Relaxed structures from a DFT study of an adlayer of SiCl on Si-terminated NiSi2(111)

They can include metastable forms and reference structures, such as a clean host or a free molecule. Learned potentials proposed many of the starting structures, and made any amorphous part.

A slab (Cl6Ni36Si78), relaxed in rev-vdW-DF2 with the first 54 atoms held:
120
Lattice="11.5344 0 0 -5.7672 9.9891 0 0 0 30" pbc="T T F"
Si 0 2.22 6
Si 3.845 2.22 6
Si 7.69 2.22 6
Si -1.922 5.55 6
Si 1.922 5.55 6
Si 5.767 5.55 6
Si -3.845 8.879 6
Si 0 8.879 6
Si 3.845 8.879 6
Ni 1.922 1.11 6.785
Ni 5.767 1.11 6.785
Ni 9.612 1.11 6.785
Ni 0 4.44 6.785
Ni 3.845 4.44 6.785
Ni 7.69 4.44 6.785
Ni -1.922 7.769 6.785
Ni 1.922 7.769 6.785
Ni 5.767 7.769 6.785
Si 0 0 7.57
Si 3.845 0 7.57
Si 7.69 0 7.57
Si -1.922 3.33 7.57
Si 1.922 3.33 7.57
Si 5.767 3.33 7.57
Si -3.845 6.659 7.57
Si 0 6.659 7.57
Si 3.845 6.659 7.57
Si 1.922 1.11 9.139
Si 5.767 1.11 9.139
Si 9.612 1.11 9.139
Si 0 4.44 9.139
Si 3.845 4.44 9.139
Si 7.69 4.44 9.139
Si -1.922 7.769 9.139
Si 1.922 7.769 9.139
Si 5.767 7.769 9.139
Ni 0 0 9.924
Ni 3.845 0 9.924
Ni 7.69 0 9.924
Ni -1.922 3.33 9.924
Ni 1.922 3.33 9.924
Ni 5.767 3.33 9.924
Ni -3.845 6.659 9.924
Ni 0 6.659 9.924
Ni 3.845 6.659 9.924
Si 0 2.22 10.709
Si 3.845 2.22 10.709
Si 7.69 2.22 10.709
Si -1.922 5.55 10.709
Si 1.922 5.55 10.709
Si 5.767 5.55 10.709
Si -3.845 8.879 10.709
Si 0 8.879 10.709
Si 3.845 8.879 10.709
Si -1.898 3.315 12.285
Si 1.944 3.302 12.288
Si 5.796 3.313 12.27
Si 0.023 6.635 12.269
Si 3.854 6.642 12.26
Si -3.825 6.662 12.264
Si -5.737 9.974 12.271
Si -1.886 9.983 12.284
Si 1.94 9.976 12.265
Ni 5.778 5.545 13.01
Ni -1.918 5.558 13.038
Ni 3.859 8.867 13.03
Ni 0.014 2.183 13.081
Ni 3.887 2.22 13.092
Ni 7.713 2.197 13.09
Ni 1.947 5.527 13.09
Ni 0.037 8.845 13.07
Ni -3.806 8.879 13.091
Si -0.002 4.417 13.821
Si 7.705 4.439 13.809
Si 5.789 7.756 13.796
Si 1.965 1.116 13.878
Si 5.795 1.074 13.866
Si 9.636 1.078 13.87
Si 3.887 4.435 13.866
Si 1.966 7.745 13.858
Si -1.884 7.757 13.87
Si 5.807 5.555 15.347
Si 7.748 2.218 15.435
Si 1.937 5.474 15.433
Si -1.933 5.558 15.4
Si 0.08 8.787 15.43
Si 3.885 8.82 15.369
Si -3.782 8.868 15.434
Si -0.009 2.143 15.465
Si 3.933 2.246 15.47
Ni -0.011 4.383 16.107
Ni 7.715 4.43 16.104
Ni 5.84 7.761 16.087
Ni 5.849 1.032 16.2
Ni 9.624 1.024 16.225
Ni 2.019 1.122 16.219
Ni 3.928 4.47 16.22
Ni 2.023 7.687 16.209
Ni -1.853 7.76 16.23
Si 3.949 -0.001 16.958
Si 1.874 3.314 16.977
Si -1.91 3.403 16.996
Si 5.846 3.387 16.979
Si -0.015 6.535 16.988
Si 7.642 6.57 16.987
Si 4.022 6.697 16.989
Si 1.971 9.862 16.964
Si 5.763 9.909 16.964
Si 1.852 0.18 18.372
Si 6.528 1.62 18.37
Si 8.896 1.633 18.373
Si 3.065 4.782 18.371
Si 1.861 6.817 18.371
Si -2.761 8.091 18.372
Cl 5.655 1.005 20.135
Cl 4.032 4.354 20.145
Cl -1.823 7.592 20.144
Cl 1.968 7.886 20.134
Cl 9.776 1.061 20.151
Cl 1.925 1.224 20.15

A slab (Cl6Ni36Si78), relaxed in rev-vdW-DF2 with the first 54 atoms held:
120
Lattice="11.5344 0 0 -5.7672 9.9891 0 0 0 30" pbc="T T F"
Si 0 2.22 6
Si 3.845 2.22 6
Si 7.69 2.22 6
Si -1.922 5.55 6
Si 1.922 5.55 6
Si 5.767 5.55 6
Si -3.845 8.879 6
Si 0 8.879 6
Si 3.845 8.879 6
Ni 1.922 1.11 6.785
Ni 5.767 1.11 6.785
Ni 9.612 1.11 6.785
Ni 0 4.44 6.785
Ni 3.845 4.44 6.785
Ni 7.69 4.44 6.785
Ni -1.922 7.769 6.785
Ni 1.922 7.769 6.785
Ni 5.767 7.769 6.785
Si 0 0 7.57
Si 3.845 0 7.57
Si 7.69 0 7.57
Si -1.922 3.33 7.57
Si 1.922 3.33 7.57
Si 5.767 3.33 7.57
Si -3.845 6.659 7.57
Si 0 6.659 7.57
Si 3.845 6.659 7.57
Si 1.922 1.11 9.139
Si 5.767 1.11 9.139
Si 9.612 1.11 9.139
Si 0 4.44 9.139
Si 3.845 4.44 9.139
Si 7.69 4.44 9.139
Si -1.922 7.769 9.139
Si 1.922 7.769 9.139
Si 5.767 7.769 9.139
Ni 0 0 9.924
Ni 3.845 0 9.924
Ni 7.69 0 9.924
Ni -1.922 3.33 9.924
Ni 1.922 3.33 9.924
Ni 5.767 3.33 9.924
Ni -3.845 6.659 9.924
Ni 0 6.659 9.924
Ni 3.845 6.659 9.924
Si 0 2.22 10.709
Si 3.845 2.22 10.709
Si 7.69 2.22 10.709
Si -1.922 5.55 10.709
Si 1.922 5.55 10.709
Si 5.767 5.55 10.709
Si -3.845 8.879 10.709
Si 0 8.879 10.709
Si 3.845 8.879 10.709
Si -1.898 3.315 12.279
Si 1.939 3.318 12.268
Si 5.79 3.307 12.269
Si -3.828 6.647 12.268
Si 0.023 6.636 12.269
Si 3.869 6.644 12.279
Si -5.744 9.966 12.269
Si -1.898 9.974 12.279
Si 1.939 9.977 12.268
Ni 0.03 2.187 13.053
Ni 3.853 2.22 13.054
Ni 7.718 2.206 13.09
Ni -1.914 5.55 13.054
Ni 1.95 5.536 13.09
Ni 5.797 5.517 13.053
Ni 0.03 8.847 13.053
Ni -3.817 8.866 13.09
Ni 3.853 8.88 13.054
Si 5.777 1.087 13.806
Si 0.009 4.416 13.806
Si 5.777 7.746 13.806
Si 1.959 1.098 13.866
Si 9.648 1.1 13.867
Si 3.881 4.429 13.867
Si 7.727 4.428 13.866
Si -1.886 7.759 13.867
Si 1.96 7.757 13.866
Si 0.039 2.147 15.413
Si 3.85 2.21 15.412
Si 7.728 2.189 15.432
Si -1.918 5.54 15.412
Si 1.96 5.518 15.433
Si 5.807 5.477 15.413
Si -3.807 8.848 15.433
Si 0.039 8.806 15.413
Si 3.85 8.87 15.412
Ni 5.796 1.071 16.087
Ni 0.029 4.401 16.087
Ni 5.796 7.731 16.087
Ni 1.997 1.076 16.226
Ni 9.668 1.11 16.226
Ni 3.9 4.439 16.226
Ni 7.764 4.406 16.226
Ni 1.997 7.735 16.226
Ni -1.867 7.769 16.226
Si 3.978 0.022 16.989
Si 5.745 3.23 16.968
Si 1.87 3.279 16.966
Si -1.789 3.352 16.989
Si -0.022 6.56 16.968
Si 7.637 6.609 16.966
Si 3.978 6.681 16.989
Si 1.87 9.938 16.966
Si 5.745 9.889 16.968
Si 1.833 0.148 18.371
Si 8.782 1.424 18.371
Si 7.6 3.478 18.371
Si 3.015 4.754 18.371
Si 1.832 6.807 18.371
Si -2.753 8.083 18.371
Cl 9.741 0.977 20.143
Cl 1.924 1.199 20.145
Cl 3.973 4.306 20.143
Cl 7.692 4.529 20.145
Cl -1.794 7.636 20.143
Cl 1.925 7.858 20.145

A slab (Cl7Ni36Si79), relaxed in rev-vdW-DF2 with the first 54 atoms held:
122
Lattice="11.5344 0 0 -5.7672 9.9891 0 0 0 30" pbc="T T F"
Si 0 2.22 6
Si 3.845 2.22 6
Si 7.69 2.22 6
Si -1.922 5.55 6
Si 1.922 5.55 6
Si 5.767 5.55 6
Si -3.845 8.879 6
Si 0 8.879 6
Si 3.845 8.879 6
Ni 1.922 1.11 6.785
Ni 5.767 1.11 6.785
Ni 9.612 1.11 6.785
Ni 0 4.44 6.785
Ni 3.845 4.44 6.785
Ni 7.69 4.44 6.785
Ni -1.922 7.769 6.785
Ni 1.922 7.769 6.785
Ni 5.767 7.769 6.785
Si 0 0 7.57
Si 3.845 0 7.57
Si 7.69 0 7.57
Si -1.922 3.33 7.57
Si 1.922 3.33 7.57
Si 5.767 3.33 7.57
Si -3.845 6.659 7.57
Si 0 6.659 7.57
Si 3.845 6.659 7.57
Si 1.922 1.11 9.139
Si 5.767 1.11 9.139
Si 9.612 1.11 9.139
Si 0 4.44 9.139
Si 3.845 4.44 9.139
Si 7.69 4.44 9.139
Si -1.922 7.769 9.139
Si 1.922 7.769 9.139
Si 5.767 7.769 9.139
Ni 0 0 9.924
Ni 3.845 0 9.924
Ni 7.69 0 9.924
Ni -1.922 3.33 9.924
Ni 1.922 3.33 9.924
Ni 5.767 3.33 9.924
Ni -3.845 6.659 9.924
Ni 0 6.659 9.924
Ni 3.845 6.659 9.924
Si 0 2.22 10.709
Si 3.845 2.22 10.709
Si 7.69 2.22 10.709
Si -1.922 5.55 10.709
Si 1.922 5.55 10.709
Si 5.767 5.55 10.709
Si -3.845 8.879 10.709
Si 0 8.879 10.709
Si 3.845 8.879 10.709
Si -1.887 3.324 12.289
Si 1.937 3.305 12.288
Si 5.811 3.311 12.268
Si 0.023 6.643 12.271
Si 3.855 6.637 12.267
Si -3.815 6.666 12.266
Si -5.761 9.984 12.29
Si -1.894 9.978 12.257
Si 1.95 9.982 12.27
Ni 3.891 2.195 13.038
Ni 5.799 5.541 13.004
Ni 3.842 8.843 13.049
Ni 0.017 2.204 13.123
Ni 7.729 2.211 13.097
Ni 1.935 5.524 13.085
Ni -1.91 5.562 13.068
Ni -3.816 8.893 13.077
Ni 0.027 8.869 13.053
Si 3.886 4.418 13.801
Si 5.787 7.757 13.803
Si 1.96 1.125 13.879
Si 5.807 1.095 13.853
Si 9.641 1.06 13.88
Si 0.003 4.432 13.877
Si 7.712 4.444 13.858
Si 1.935 7.74 13.857
Si -1.898 7.775 13.862
Si 5.818 5.532 15.331
Si 3.941 2.213 15.387
Si 7.766 2.242 15.444
Si 1.977 5.493 15.434
Si -1.932 5.602 15.434
Si 3.851 8.759 15.416
Si -3.842 8.912 15.413
Si 0.044 8.864 15.387
Si 0.033 2.195 15.52
Ni 3.921 4.411 16.087
Ni 5.812 7.745 16.092
Ni 9.639 1.003 16.217
Ni 2.015 1.141 16.231
Ni 5.86 1.094 16.204
Ni -0.01 4.446 16.212
Ni 7.71 4.46 16.196
Ni 1.903 7.699 16.206
Ni -1.9 7.819 16.219
Si 3.956 0.059 16.954
Si 2.057 3.339 16.976
Si -1.909 3.373 16.97
Si -0.046 6.67 16.971
Si 1.97 9.855 16.951
Si 5.755 9.895 16.976
Si 5.778 3.39 17.061
Si 4.082 6.534 17.061
Si 7.623 6.677 17.052
Si 2.149 6.818 18.348
Si 1.836 0.237 18.385
Si 6.603 1.536 18.377
Si 8.958 1.643 18.383
Si 0.873 4.82 18.376
Si -2.677 8.225 18.392
Si 6.631 5.082 18.564
Cl 5.699 1.002 20.15
Cl 9.832 1.006 20.139
Cl 1.97 1.307 20.144
Cl 7.886 4.413 20.12
Cl 2.078 7.883 20.118
Cl -0.02 4.37 20.176
Cl -1.741 7.716 20.153

A slab (Cl7Ni36Si79), relaxed in rev-vdW-DF2 with the first 54 atoms held:
122
Lattice="11.5344 0 0 -5.7672 9.9891 0 0 0 30" pbc="T T F"
Si 0 2.22 6
Si 3.845 2.22 6
Si 7.69 2.22 6
Si -1.922 5.55 6
Si 1.922 5.55 6
Si 5.767 5.55 6
Si -3.845 8.879 6
Si 0 8.879 6
Si 3.845 8.879 6
Ni 1.922 1.11 6.785
Ni 5.767 1.11 6.785
Ni 9.612 1.11 6.785
Ni 0 4.44 6.785
Ni 3.845 4.44 6.785
Ni 7.69 4.44 6.785
Ni -1.922 7.769 6.785
Ni 1.922 7.769 6.785
Ni 5.767 7.769 6.785
Si 0 0 7.57
Si 3.845 0 7.57
Si 7.69 0 7.57
Si -1.922 3.33 7.57
Si 1.922 3.33 7.57
Si 5.767 3.33 7.57
Si -3.845 6.659 7.57
Si 0 6.659 7.57
Si 3.845 6.659 7.57
Si 1.922 1.11 9.139
Si 5.767 1.11 9.139
Si 9.612 1.11 9.139
Si 0 4.44 9.139
Si 3.845 4.44 9.139
Si 7.69 4.44 9.139
Si -1.922 7.769 9.139
Si 1.922 7.769 9.139
Si 5.767 7.769 9.139
Ni 0 0 9.924
Ni 3.845 0 9.924
Ni 7.69 0 9.924
Ni -1.922 3.33 9.924
Ni 1.922 3.33 9.924
Ni 5.767 3.33 9.924
Ni -3.845 6.659 9.924
Ni 0 6.659 9.924
Ni 3.845 6.659 9.924
Si 0 2.22 10.709
Si 3.845 2.22 10.709
Si 7.69 2.22 10.709
Si -1.922 5.55 10.709
Si 1.922 5.55 10.709
Si 5.767 5.55 10.709
Si -3.845 8.879 10.709
Si 0 8.879 10.709
Si 3.845 8.879 10.709
Si -1.899 3.319 12.282
Si 1.952 3.292 12.284
Si 5.796 3.306 12.275
Si 0.027 6.639 12.269
Si 3.857 6.635 12.262
Si -3.83 6.658 12.266
Si -5.735 9.969 12.272
Si -1.877 9.979 12.284
Si 1.953 9.973 12.267
Ni 5.776 5.54 13.02
Ni -1.914 5.566 13.038
Ni 3.867 8.856 13.049
Ni 0.014 2.187 13.063
Ni 3.887 2.208 13.111
Ni 7.725 2.194 13.088
Ni 1.944 5.517 13.075
Ni 0.053 8.848 13.068
Ni -3.804 8.873 13.076
Si -0.006 4.415 13.803
Si 7.705 4.434 13.799
Si 5.799 7.751 13.825
Si 1.951 1.104 13.876
Si 5.811 1.073 13.874
Si 9.643 1.073 13.88
Si 3.879 4.429 13.878
Si 1.97 7.734 13.874
Si -1.879 7.773 13.859
Si -0.023 2.163 15.442
Si 7.762 2.2 15.439
Si 1.912 5.45 15.414
Si 5.789 5.546 15.363
Si -1.955 5.567 15.385
Si 0.109 8.785 15.431
Si 3.896 8.818 15.39
Si -3.789 8.866 15.422
Si 3.943 2.224 15.489
Ni -0.045 4.396 16.083
Ni 7.704 4.417 16.087
Ni 5.85 7.748 16.13
Ni 5.884 1.019 16.212
Ni 9.654 1.021 16.239
Ni 1.982 1.116 16.213
Ni 3.907 4.453 16.246
Ni 2.025 7.651 16.227
Ni -1.852 7.786 16.208
Si 3.979 0.013 16.945
Si 1.832 3.3 16.963
Si -1.921 3.413 16.978
Si 5.842 3.389 16.994
Si -0.068 6.542 16.957
Si 7.665 6.542 16.961
Si 3.974 6.653 17.031
Si 2.013 9.821 17.033
Si 5.772 9.898 17.073
Si 2.028 0.196 18.376
Si 6.55 1.623 18.374
Si 8.912 1.668 18.373
Si 2.987 4.736 18.389
Si 1.728 6.744 18.384
Si -2.773 8.025 18.374
Si 4.829 8.25 18.599
Cl 6.081 7.424 20.084
Cl -1.756 7.54 20.104
Cl 5.696 1.018 20.151
Cl 1.996 1.193 20.177
Cl 9.799 1.246 20.192
Cl 3.921 4.3 20.174
Cl 1.823 7.781 20.169

A slab (Cl7Ni36Si79), relaxed in rev-vdW-DF2 with the first 54 atoms held:
122
Lattice="11.5344 0 0 -5.7672 9.9891 0 0 0 30" pbc="T T F"
Si 0 2.22 6
Si 3.845 2.22 6
Si 7.69 2.22 6
Si -1.922 5.55 6
Si 1.922 5.55 6
Si 5.767 5.55 6
Si -3.845 8.879 6
Si 0 8.879 6
Si 3.845 8.879 6
Ni 1.922 1.11 6.785
Ni 5.767 1.11 6.785
Ni 9.612 1.11 6.785
Ni 0 4.44 6.785
Ni 3.845 4.44 6.785
Ni 7.69 4.44 6.785
Ni -1.922 7.769 6.785
Ni 1.922 7.769 6.785
Ni 5.767 7.769 6.785
Si 0 0 7.57
Si 3.845 0 7.57
Si 7.69 0 7.57
Si -1.922 3.33 7.57
Si 1.922 3.33 7.57
Si 5.767 3.33 7.57
Si -3.845 6.659 7.57
Si 0 6.659 7.57
Si 3.845 6.659 7.57
Si 1.922 1.11 9.139
Si 5.767 1.11 9.139
Si 9.612 1.11 9.139
Si 0 4.44 9.139
Si 3.845 4.44 9.139
Si 7.69 4.44 9.139
Si -1.922 7.769 9.139
Si 1.922 7.769 9.139
Si 5.767 7.769 9.139
Ni 0 0 9.924
Ni 3.845 0 9.924
Ni 7.69 0 9.924
Ni -1.922 3.33 9.924
Ni 1.922 3.33 9.924
Ni 5.767 3.33 9.924
Ni -3.845 6.659 9.924
Ni 0 6.659 9.924
Ni 3.845 6.659 9.924
Si 0 2.22 10.709
Si 3.845 2.22 10.709
Si 7.69 2.22 10.709
Si -1.922 5.55 10.709
Si 1.922 5.55 10.709
Si 5.767 5.55 10.709
Si -3.845 8.879 10.709
Si 0 8.879 10.709
Si 3.845 8.879 10.709
Si 0.016 0.007 12.287
Si -1.899 3.323 12.268
Si 1.947 3.321 12.284
Si 5.806 3.314 12.267
Si -3.826 6.663 12.263
Si 0.033 6.654 12.269
Si 3.862 6.65 12.272
Si -1.901 9.982 12.273
Si 1.954 9.962 12.278
Ni 3.89 2.218 13.041
Ni 5.79 5.544 13.028
Ni -1.899 5.555 13.022
Ni 0.005 2.243 13.084
Ni 7.729 2.187 13.072
Ni 1.947 5.535 13.091
Ni -3.833 8.873 13.088
Ni 0.015 8.867 13.082
Ni 3.878 8.854 13.085
Si 1.947 1.126 13.811
Si 7.717 4.428 13.785
Si 5.795 1.094 13.866
Si 9.656 1.079 13.875
Si 3.884 4.426 13.854
Si 0.009 4.455 13.862
Si 5.793 7.74 13.878
Si -1.913 7.756 13.853
Si 1.945 7.756 13.867
Si 3.944 2.23 15.404
Si 7.768 2.165 15.409
Si 1.982 5.502 15.439
Si 5.825 5.524 15.364
Si -1.926 5.556 15.362
Si -3.841 8.902 15.435
Si -0.028 8.855 15.437
Si 0.03 2.286 15.459
Si 3.931 8.828 15.457
Ni 1.968 1.149 16.092
Ni 7.728 4.378 16.072
Ni 9.68 1.049 16.229
Ni 5.821 1.067 16.232
Ni 3.911 4.421 16.178
Ni -0.001 4.502 16.216
Ni -1.966 7.73 16.208
Ni 1.945 7.738 16.198
Ni 5.815 7.698 16.237
Si 1.985 9.896 16.945
Si 0.104 0.072 16.972
Si 3.835 0.092 16.987
Si 2.037 3.263 16.983
Si -1.894 3.409 16.955
Si 5.86 3.363 17.011
Si 7.69 6.475 17.039
Si -0.058 6.705 16.951
Si 3.937 6.583 17.077
Si 6.615 1.543 18.381
Si 8.975 1.687 18.379
Si 0.899 4.746 18.379
Si 1.929 6.871 18.382
Si -2.618 8.304 18.365
Si 6.562 8.328 18.377
Si 4.962 4.954 18.576
Cl 9.836 1.075 20.15
Cl 3.706 4.127 20.061
Cl -0.126 4.327 20.122
Cl -1.765 7.689 20.141
Cl 5.731 1.021 20.165
Cl 1.943 7.903 20.164
Cl 5.727 7.861 20.208

A slab (Cl7Ni36Si79), relaxed in rev-vdW-DF2 with the first 54 atoms held:
122
Lattice="11.5344 0 0 -5.7672 9.9891 0 0 0 30" pbc="T T F"
Si 0 2.22 6
Si 3.845 2.22 6
Si 7.69 2.22 6
Si -1.922 5.55 6
Si 1.922 5.55 6
Si 5.767 5.55 6
Si -3.845 8.879 6
Si 0 8.879 6
Si 3.845 8.879 6
Ni 1.922 1.11 6.785
Ni 5.767 1.11 6.785
Ni 9.612 1.11 6.785
Ni 0 4.44 6.785
Ni 3.845 4.44 6.785
Ni 7.69 4.44 6.785
Ni -1.922 7.769 6.785
Ni 1.922 7.769 6.785
Ni 5.767 7.769 6.785
Si 0 0 7.57
Si 3.845 0 7.57
Si 7.69 0 7.57
Si -1.922 3.33 7.57
Si 1.922 3.33 7.57
Si 5.767 3.33 7.57
Si -3.845 6.659 7.57
Si 0 6.659 7.57
Si 3.845 6.659 7.57
Si 1.922 1.11 9.139
Si 5.767 1.11 9.139
Si 9.612 1.11 9.139
Si 0 4.44 9.139
Si 3.845 4.44 9.139
Si 7.69 4.44 9.139
Si -1.922 7.769 9.139
Si 1.922 7.769 9.139
Si 5.767 7.769 9.139
Ni 0 0 9.924
Ni 3.845 0 9.924
Ni 7.69 0 9.924
Ni -1.922 3.33 9.924
Ni 1.922 3.33 9.924
Ni 5.767 3.33 9.924
Ni -3.845 6.659 9.924
Ni 0 6.659 9.924
Ni 3.845 6.659 9.924
Si 0 2.22 10.709
Si 3.845 2.22 10.709
Si 7.69 2.22 10.709
Si -1.922 5.55 10.709
Si 1.922 5.55 10.709
Si 5.767 5.55 10.709
Si -3.845 8.879 10.709
Si 0 8.879 10.709
Si 3.845 8.879 10.709
Si 7.713 0.005 12.262
Si -1.886 3.329 12.288
Si 1.938 3.303 12.283
Si 5.804 3.322 12.272
Si -3.813 6.649 12.285
Si 0.031 6.648 12.273
Si 3.857 6.638 12.266
Si -5.744 9.974 12.269
Si -1.897 9.985 12.261
Ni 5.774 5.54 13.05
Ni 0.022 8.886 13.04
Ni 3.855 8.867 13.004
Ni 0.015 2.18 13.099
Ni 3.884 2.207 13.06
Ni 7.726 2.22 13.093
Ni 1.945 5.515 13.089
Ni -1.882 5.558 13.083
Ni -3.811 8.882 13.08
Si 1.946 7.755 13.794
Si 5.78 7.761 13.803
Si 1.961 1.11 13.871
Si 5.808 1.103 13.859
Si 9.63 1.068 13.867
Si 0.02 4.402 13.874
Si 3.875 4.412 13.873
Si 7.716 4.458 13.861
Si -1.884 7.771 13.868
Si 3.866 8.835 15.339
Si 3.923 2.198 15.41
Si 7.767 2.252 15.44
Si 1.973 5.505 15.436
Si 5.759 5.546 15.405
Si -3.814 8.864 15.415
Si 0.079 8.888 15.373
Si 0.014 2.13 15.473
Si -1.854 5.593 15.464
Ni 1.972 7.714 16.086
Ni 5.803 7.757 16.094
Ni 9.618 1.014 16.222
Ni 2.01 1.081 16.22
Ni 5.871 1.101 16.21
Ni 0.045 4.354 16.212
Ni 3.89 4.369 16.23
Ni 7.742 4.484 16.176
Ni -1.842 7.803 16.229
Si 3.978 0.049 16.959
Si 1.968 3.244 16.961
Si -1.899 3.368 16.97
Si 0.072 6.71 16.96
Si 3.918 6.748 17.024
Si 7.65 6.696 17.029
Si 1.975 9.81 16.987
Si 5.734 9.891 16.982
Si 5.844 3.401 17.068
Si 1.813 0.207 18.389
Si 6.607 1.528 18.379
Si 8.959 1.645 18.387
Si 0.764 4.978 18.369
Si 3.129 4.999 18.38
Si -2.64 8.235 18.388
Si 6.702 5.102 18.553
Cl 9.814 0.941 20.13
Cl 1.937 1.278 20.146
Cl 7.929 4.417 20.12
Cl 5.718 0.984 20.156
Cl -0.071 4.394 20.157
Cl 3.866 4.381 20.216
Cl -1.735 7.722 20.164

A slab (Cl8Ni36Si80), relaxed in rev-vdW-DF2 with the first 54 atoms held:
124
Lattice="11.5344 0 0 -5.7672 9.9891 0 0 0 30" pbc="T T F"
Si 0 2.22 6
Si 3.845 2.22 6
Si 7.69 2.22 6
Si -1.922 5.55 6
Si 1.922 5.55 6
Si 5.767 5.55 6
Si -3.845 8.879 6
Si 0 8.879 6
Si 3.845 8.879 6
Ni 1.922 1.11 6.785
Ni 5.767 1.11 6.785
Ni 9.612 1.11 6.785
Ni 0 4.44 6.785
Ni 3.845 4.44 6.785
Ni 7.69 4.44 6.785
Ni -1.922 7.769 6.785
Ni 1.922 7.769 6.785
Ni 5.767 7.769 6.785
Si 0 0 7.57
Si 3.845 0 7.57
Si 7.69 0 7.57
Si -1.922 3.33 7.57
Si 1.922 3.33 7.57
Si 5.767 3.33 7.57
Si -3.845 6.659 7.57
Si 0 6.659 7.57
Si 3.845 6.659 7.57
Si 1.922 1.11 9.139
Si 5.767 1.11 9.139
Si 9.612 1.11 9.139
Si 0 4.44 9.139
Si 3.845 4.44 9.139
Si 7.69 4.44 9.139
Si -1.922 7.769 9.139
Si 1.922 7.769 9.139
Si 5.767 7.769 9.139
Ni 0 0 9.924
Ni 3.845 0 9.924
Ni 7.69 0 9.924
Ni -1.922 3.33 9.924
Ni 1.922 3.33 9.924
Ni 5.767 3.33 9.924
Ni -3.845 6.659 9.924
Ni 0 6.659 9.924
Ni 3.845 6.659 9.924
Si 0 2.22 10.709
Si 3.845 2.22 10.709
Si 7.69 2.22 10.709
Si -1.922 5.55 10.709
Si 1.922 5.55 10.709
Si 5.767 5.55 10.709
Si -3.845 8.879 10.709
Si 0 8.879 10.709
Si 3.845 8.879 10.709
Si 0.014 0.006 12.278
Si -1.91 3.322 12.264
Si 1.942 3.314 12.278
Si 5.801 3.311 12.262
Si 0.026 6.634 12.282
Si 3.862 6.645 12.271
Si -3.828 6.656 12.263
Si -1.896 9.968 12.272
Si 1.949 9.959 12.277
Ni 3.888 2.204 13.036
Ni 5.789 5.537 13.046
Ni -0.005 2.241 13.076
Ni 7.715 2.192 13.078
Ni -1.922 5.543 13.056
Ni 1.957 5.519 13.109
Ni -3.834 8.876 13.068
Ni 0.019 8.851 13.097
Ni 3.876 8.853 13.065
Si 1.932 1.132 13.787
Si 5.795 1.083 13.848
Si 7.703 4.416 13.842
Si 9.645 1.082 13.85
Si 3.889 4.413 13.86
Si 0.003 4.452 13.865
Si 1.956 7.741 13.864
Si -1.926 7.756 13.863
Si 5.795 7.75 13.858
Si 7.748 2.149 15.4
Si 3.914 2.208 15.367
Si 0.006 2.307 15.435
Si -1.951 5.546 15.395
Si 5.816 5.548 15.371
Si -0.02 8.818 15.443
Si 3.932 8.853 15.416
Si -3.834 8.966 15.4
Si 1.988 5.476 15.451
Ni 1.942 1.186 16.076
Ni 5.799 1.03 16.217
Ni 9.653 1.051 16.211
Ni 3.94 4.393 16.235
Ni 7.691 4.351 16.195
Ni -0.011 4.524 16.236
Ni -1.985 7.746 16.239
Ni 1.984 7.707 16.212
Ni 5.833 7.746 16.227
Si 1.981 9.859 16.938
Si 0.077 0.129 16.955
Si 3.804 0.126 16.987
Si 5.823 3.216 16.982
Si 2.022 3.268 16.972
Si -1.871 3.387 16.968
Si 7.7 6.635 16.983
Si -0.081 6.731 16.975
Si 3.932 6.676 17.027
Si 6.619 1.417 18.4
Si 8.971 1.657 18.37
Si 0.909 4.731 18.385
Si 4.683 4.907 18.4
Si 7.031 4.915 18.391
Si 1.856 6.883 18.394
Si -2.639 8.404 18.397
Si 6.521 8.445 18.38
Cl 9.852 1.024 20.126
Cl 5.71 0.954 20.189
Cl -0.007 4.254 20.17
Cl 3.859 4.271 20.188
Cl 7.875 4.368 20.192
Cl -1.823 7.713 20.161
Cl 5.695 7.806 20.169
Cl 1.925 7.893 20.188
